Relaxed structures from a DFT study of Br on N's site in free-standing monolayer h-BN

They can include metastable forms and reference structures, such as a clean host or a free molecule. Learned potentials proposed many of the starting structures, and made any amorphous part.

A slab (B81BrN80, charge +1, net moment 1 μB), relaxed in rev-vdW-DF2:
162
Lattice="22.5838 0 0 -11.2919 19.5581 0 0 0 16" pbc="T T F"
N 13.804 3.623 6.846
B 12.548 4.349 6.844
N 10.042 5.798 6.85
N 12.551 5.797 6.839
N 15.06 5.795 6.85
B 11.297 6.523 6.84
B 13.804 6.522 6.842
N 11.297 7.971 6.837
N 13.805 7.969 6.844
B 10.042 8.695 6.841
B 12.55 8.695 6.841
N 10.041 10.144 6.84
N 12.55 10.144 6.846
B 8.786 10.866 6.845
B 11.295 10.867 6.845
N 8.785 12.316 6.848
B 7.53 0.004 6.944
B 10.036 0.002 6.889
B 12.542 0.001 6.865
B 15.046 -0.001 6.863
N 12.546 1.45 6.857
N 15.053 1.448 6.859
N 17.559 1.444 6.893
N 7.53 1.453 6.935
N 10.038 1.451 6.879
B 8.788 2.178 6.896
B 11.292 2.176 6.861
B 13.797 2.175 6.852
B 16.299 2.174 6.87
B 18.793 2.174 6.931
N 8.787 3.625 6.882
N 11.295 3.624 6.851
N 16.314 3.62 6.867
N 18.829 3.613 6.926
B 15.055 4.348 6.852
B 17.563 4.347 6.891
B 7.539 4.353 6.907
B 10.043 4.35 6.859
N 7.535 5.799 6.888
N 17.572 5.789 6.887
B -3.76 6.513 6.916
B 6.284 6.525 6.908
B 8.79 6.524 6.86
B 16.312 6.519 6.866
N -3.758 7.958 6.906
N 3.769 7.968 6.936
N 6.279 7.971 6.883
N 8.788 7.971 6.85
N 16.315 7.966 6.868
B -5.016 8.69 6.885
B -2.507 8.687 6.921
B 2.514 8.692 6.946
B 5.025 8.695 6.898
B 7.534 8.695 6.86
B 15.058 8.693 6.857
N -5.017 10.138 6.885
N -2.508 10.134 6.907
N 0 10.134 6.927
N 2.51 10.137 6.915
N 5.021 10.141 6.881
N 7.531 10.143 6.853
N 15.058 10.142 6.865
B -6.272 10.866 6.878
B -3.764 10.863 6.894
B -1.255 10.862 6.911
B 1.255 10.863 6.914
B 3.765 10.863 6.891
B 6.276 10.864 6.863
B 13.803 10.867 6.86
N -6.275 12.317 6.888
N -3.766 12.313 6.894
N -1.257 12.31 6.899
N 1.253 12.31 6.897
N 3.763 12.311 6.879
N 6.274 12.313 6.858
N 11.294 12.318 6.855
N 13.801 12.319 6.874
B -7.529 13.042 6.89
B -5.02 13.04 6.895
B -2.512 13.037 6.897
B -0.003 13.036 6.895
B 2.507 13.035 6.884
B 5.017 13.034 6.866
B 7.527 13.034 6.854
B 10.039 13.037 6.856
B 12.547 13.04 6.873
N -7.534 14.497 6.911
N -5.024 14.492 6.907
N -2.514 14.487 6.899
N -0.004 14.485 6.889
N 2.506 14.484 6.877
N 5.016 14.484 6.864
N 7.526 14.485 6.86
N 10.038 14.491 6.872
N 12.545 14.496 6.895
B -8.786 15.218 6.921
B -6.277 15.217 6.922
B -3.767 15.213 6.91
B -1.258 15.211 6.894
B 1.25 15.209 6.881
B 3.759 15.207 6.869
B 6.267 15.203 6.864
B 8.778 15.201 6.873
B 11.291 15.21 6.897
N -3.77 16.664 6.925
N -1.259 16.661 6.895
N 1.25 16.659 6.876
N 3.759 16.658 6.867
N 6.267 16.656 6.872
N 8.776 16.657 6.896
N 11.289 16.673 6.931
B -2.512 17.387 6.912
B -0.004 17.385 6.883
B 2.503 17.383 6.868
B 5.009 17.379 6.87
B 7.514 17.371 6.893
B 10.025 17.362 6.935
N -2.512 18.836 6.913
N -0.003 18.834 6.877
N 2.505 18.833 6.863
N 5.011 18.831 6.872
N 7.514 18.826 6.913
B 6.254 19.553 6.892
B 5.026 0.008 7.047
N 20.063 1.428 6.984
B 6.286 2.181 6.979
N 6.281 3.627 6.963
B -2.507 4.339 6.971
B 5.038 4.357 7.016
N -2.497 5.777 6.961
N 5.027 5.799 6.963
B -1.248 6.513 6.994
B 1.265 6.522 7.049
B 3.778 6.526 6.98
N -1.25 7.955 6.955
N 1.258 7.962 6.985
B 0.003 8.689 6.958
N -8.792 16.68 6.964
N -6.282 16.671 6.954
B -10.042 17.391 6.974
B -7.53 17.394 6.994
B -5.02 17.389 6.956
N -5.022 18.84 6.983
N 10.014 18.834 6.987
B 8.746 19.537 6.959
N 5.025 1.456 7.052
B 21.238 2.185 7.053
N -1.221 3.59 7.055
N 3.78 3.631 7.138
N 0.009 5.78 7.081
N 2.519 5.797 7.053
N -7.536 18.85 7.08
N -10.049 18.879 7.056
B 11.256 19.473 7.056
B 2.523 0.017 7.192
B 3.797 2.19 7.173
B 0.022 4.349 7.192
B 2.54 4.367 7.174
N 2.535 1.461 7.383
N 1.278 3.638 7.383
B 1.423 2.27 7.727
Br 0.144 1.53 9.163

A slab (B81BrN80), relaxed in rev-vdW-DF2:
162
Lattice="22.5838 0 0 -11.2919 19.5581 0 0 0 16" pbc="T T F"
N 17.567 1.435 6.645
N 20.081 1.413 6.649
N 15.062 10.145 6.649
N 8.772 16.669 6.645
B 7.508 17.373 6.642
N 7.498 18.817 6.634
N 10.01 18.858 6.649
B 6.253 19.548 6.642
B 8.739 19.533 6.638
B 7.519 0.007 6.748
B 10.03 0.002 6.709
B 22.463 0.161 6.692
N 12.547 1.448 6.68
N 15.056 1.443 6.657
N 10.039 1.451 6.712
B 21.408 1.988 6.692
B 18.832 2.149 6.654
B 8.787 2.178 6.736
B 11.295 2.175 6.694
B 13.804 2.171 6.666
B 16.315 2.163 6.65
N 8.794 3.628 6.737
N 11.302 3.624 6.691
N 13.812 3.62 6.663
N 16.328 3.611 6.65
N 18.852 3.589 6.661
B -2.447 4.258 6.702
B 12.558 4.347 6.674
B 15.072 4.34 6.655
B 17.592 4.324 6.656
B 10.049 4.351 6.71
N -2.472 5.726 6.706
N 10.05 5.801 6.703
N 12.56 5.797 6.669
N 15.072 5.789 6.652
N 17.588 5.772 6.659
B -3.73 6.475 6.677
B -1.233 6.475 6.737
B 8.796 6.527 6.72
B 11.305 6.525 6.68
B 13.817 6.519 6.657
B 16.331 6.507 6.653
N -3.746 7.934 6.672
N -1.244 7.932 6.71
N 6.284 7.975 6.737
N 8.794 7.976 6.703
N 11.304 7.975 6.671
N 13.814 7.97 6.653
N 16.325 7.958 6.652
B -5.001 8.675 6.66
B -2.497 8.666 6.686
B 0.004 8.67 6.728
B 2.511 8.681 6.749
B 5.025 8.694 6.736
B 7.538 8.7 6.71
B 10.049 8.701 6.68
B 12.559 8.7 6.658
B 15.069 8.692 6.65
N -5.013 10.131 6.659
N -2.507 10.122 6.681
N -0.002 10.123 6.708
N 2.508 10.131 6.721
N 5.021 10.141 6.712
N 7.535 10.148 6.691
N 10.046 10.152 6.669
N 12.554 10.151 6.653
B -6.268 10.868 6.655
B -3.761 10.856 6.67
B -1.256 10.851 6.692
B 1.251 10.853 6.71
B 3.762 10.859 6.709
B 6.276 10.867 6.694
B 8.789 10.875 6.674
B 11.299 10.879 6.657
B 13.807 10.878 6.65
N -6.28 12.324 6.659
N -3.771 12.311 6.673
N -1.262 12.304 6.689
N 1.247 12.304 6.699
N 3.758 12.308 6.694
N 6.273 12.315 6.68
N 8.786 12.325 6.663
N 11.295 12.332 6.652
N 13.799 12.332 6.652
B -5.025 13.046 6.67
B -2.517 13.035 6.683
B -0.008 13.03 6.693
B 2.501 13.03 6.693
B 5.013 13.033 6.682
B 7.527 13.042 6.666
B -7.535 13.063 6.66
B 10.04 13.056 6.655
B 12.546 13.063 6.653
N -7.548 14.52 6.672
N -5.034 14.499 6.681
N -2.522 14.486 6.689
N -0.012 14.481 6.692
N 2.498 14.479 6.686
N 5.009 14.481 6.672
N 7.523 14.491 6.657
N 10.037 14.508 6.65
N 12.538 14.519 6.659
B -6.29 15.236 6.686
B -3.777 15.218 6.692
B -1.266 15.209 6.693
B 1.243 15.205 6.688
B 3.752 15.204 6.676
B 6.263 15.204 6.66
B 8.776 15.221 6.65
B 11.286 15.246 6.656
B -8.804 15.263 6.677
N -8.823 16.728 6.706
N -6.299 16.688 6.71
N -3.78 16.668 6.708
N -1.268 16.659 6.699
N 1.242 16.655 6.686
N 3.75 16.653 6.668
N 6.257 16.651 6.65
N 11.279 16.705 6.661
B -7.555 17.426 6.736
B -5.036 17.399 6.728
B -2.522 17.388 6.71
B -0.012 17.382 6.693
B 2.496 17.379 6.676
B 5.003 17.376 6.656
B 10.022 17.408 6.654
B -10.082 17.483 6.701
N -2.519 18.838 6.721
N -0.009 18.832 6.694
N 2.498 18.829 6.672
N 5.002 18.825 6.65
B 1.247 19.556 6.682
B 3.752 19.553 6.66
B 5.003 0.018 6.819
N 7.53 1.456 6.76
B 6.281 2.184 6.81
N -1.173 3.482 6.753
N 6.289 3.632 6.822
B 7.542 4.355 6.771
N 0.018 5.746 6.816
N 5.035 5.803 6.822
N 7.542 5.803 6.756
B 1.263 6.497 6.819
B 3.777 6.521 6.81
B 6.288 6.527 6.771
N 1.259 7.948 6.763
N 3.772 7.967 6.76
N -5.034 18.848 6.763
N -7.562 18.874 6.816
N -10.118 18.974 6.753
B 2.477 0.056 6.93
N 5.024 1.464 6.854
B 0.032 4.29 6.93
B 5.039 4.358 6.879
N 2.525 5.792 6.854
B 3.786 2.192 7
N 3.791 3.637 6.996
B 2.537 4.356 7
N 2.536 1.476 7.188
N 1.292 3.631 7.188
B 1.425 2.271 7.642
Br 0.538 1.759 9.366

A slab (B81BrN80, charge -1, net moment 1 μB), relaxed in rev-vdW-DF2:
162
Lattice="22.5838 0 0 -11.2919 19.5581 0 0 0 16" pbc="T T F"
B 7.495 0.002 6.512
B 10.027 0.002 6.501
B 12.557 0.002 6.502
B 15.089 0.002 6.514
N 4.934 1.448 6.524
N 7.486 1.449 6.499
N 10.025 1.45 6.49
N 12.559 1.45 6.491
N 15.097 1.449 6.501
N 17.649 1.448 6.526
B 3.629 2.153 6.546
B 6.205 2.163 6.515
B 8.753 2.166 6.498
B 11.292 2.167 6.494
B 13.831 2.166 6.499
B 16.378 2.163 6.516
B 18.955 2.153 6.547
N 6.235 3.613 6.532
N 8.763 3.615 6.513
N 11.292 3.616 6.507
N 13.82 3.615 6.513
N 16.349 3.613 6.533
B 7.497 4.332 6.539
B 10.027 4.334 6.524
B 12.557 4.334 6.524
B 15.087 4.332 6.539
B -2.522 17.394 6.547
B 0 17.394 6.539
B 2.522 17.394 6.549
N -5.054 18.841 6.538
N -2.527 18.841 6.513
N 0 18.841 6.508
N 2.527 18.841 6.515
N 5.054 18.841 6.541
B 4.962 0.003 6.556
B 17.622 0.003 6.558
N 2.34 1.442 6.551
N 20.244 1.442 6.552
B -0.98 2.158 6.563
B 0.98 2.158 6.563
N 3.709 3.608 6.588
N 18.874 3.608 6.589
B 4.968 4.326 6.583
B 17.616 4.326 6.584
N 4.994 5.783 6.637
N 7.511 5.783 6.576
N 10.031 5.784 6.556
N 12.553 5.784 6.556
N 15.073 5.783 6.576
N 17.589 5.783 6.637
B 6.251 6.505 6.622
B 8.77 6.505 6.584
B 11.292 6.506 6.575
B 13.814 6.505 6.584
B 16.333 6.505 6.622
N 8.776 7.956 6.624
N 11.292 7.956 6.617
N 13.808 7.956 6.623
B 10.034 8.68 6.641
B 12.55 8.68 6.64
N -2.514 14.5 6.623
N 0 14.501 6.617
N 2.514 14.5 6.625
B -3.774 15.223 6.617
B -1.258 15.224 6.598
B 1.258 15.224 6.6
B 3.774 15.223 6.62
N -6.293 16.669 6.65
N -3.778 16.671 6.578
N -1.26 16.672 6.557
N 1.26 16.672 6.558
N 3.778 16.671 6.581
B -5.043 17.394 6.586
B 5.043 17.394 6.589
N -7.578 18.842 6.643
N 7.578 18.842 6.646
B 2.436 0.01 6.746
B 20.148 0.01 6.748
N -1.205 3.618 6.749
N 1.205 3.618 6.749
B -2.457 4.325 6.71
B 2.457 4.325 6.709
B -3.741 6.51 6.706
B 3.741 6.51 6.706
N -3.756 7.967 6.719
N 3.756 7.967 6.72
N 6.263 7.959 6.655
N 16.321 7.959 6.654
B -5.01 8.688 6.688
B -2.507 8.702 6.749
B 2.507 8.702 6.749
B 5.01 8.688 6.69
B 7.519 8.682 6.652
B 15.064 8.682 6.651
N -5.016 10.141 6.691
N 5.016 10.141 6.693
N 7.525 10.134 6.679
N 10.036 10.13 6.684
N 12.548 10.13 6.683
N 15.059 10.134 6.677
N -2.51 10.154 6.726
N 0 10.159 6.747
N 2.51 10.154 6.727
B -6.272 10.864 6.686
B -3.765 10.873 6.699
B -1.255 10.879 6.72
B 1.255 10.879 6.721
B 3.765 10.873 6.701
B 6.272 10.864 6.689
B 8.781 10.859 6.698
B 11.292 10.857 6.71
B 13.803 10.859 6.696
N -6.275 12.315 6.69
N -3.767 12.324 6.676
N -1.256 12.329 6.681
N 1.256 12.329 6.682
N 3.767 12.324 6.679
N 6.275 12.315 6.693
N 8.783 12.307 6.732
N 13.801 12.307 6.73
B -5.024 13.046 6.673
B 5.024 13.047 6.676
B 7.532 13.04 6.718
B 15.052 13.04 6.715
B -2.513 13.051 6.661
B 0 13.053 6.661
B 2.513 13.051 6.663
N -7.535 14.488 6.722
N -5.027 14.495 6.652
N 5.027 14.495 6.656
N 7.535 14.488 6.726
B -6.286 15.221 6.675
B 6.286 15.221 6.679
N 6.293 16.669 6.654
B -7.557 17.397 6.703
B 7.557 17.397 6.706
B 0 4.385 6.802
N -2.49 5.792 6.756
N 0 5.831 6.834
N 2.49 5.792 6.756
B -1.251 6.536 6.802
B 1.251 6.536 6.803
N -1.255 7.988 6.791
N 1.255 7.988 6.791
B 0 8.708 6.783
N 11.292 12.304 6.762
B 10.038 13.035 6.776
B 12.546 13.035 6.775
N 10.039 14.48 6.832
N 12.545 14.48 6.83
B 8.791 15.217 6.788
B 13.792 15.217 6.785
N -8.797 16.661 6.798
N 8.797 16.661 6.801
B 11.292 15.212 6.892
N 11.292 16.649 6.996
B 10.047 17.396 6.955
B 12.536 17.396 6.954
N -10.051 18.833 7.051
N 10.051 18.833 7.052
B 11.292 19.496 7.502
Br 0.002 0.457 9.51
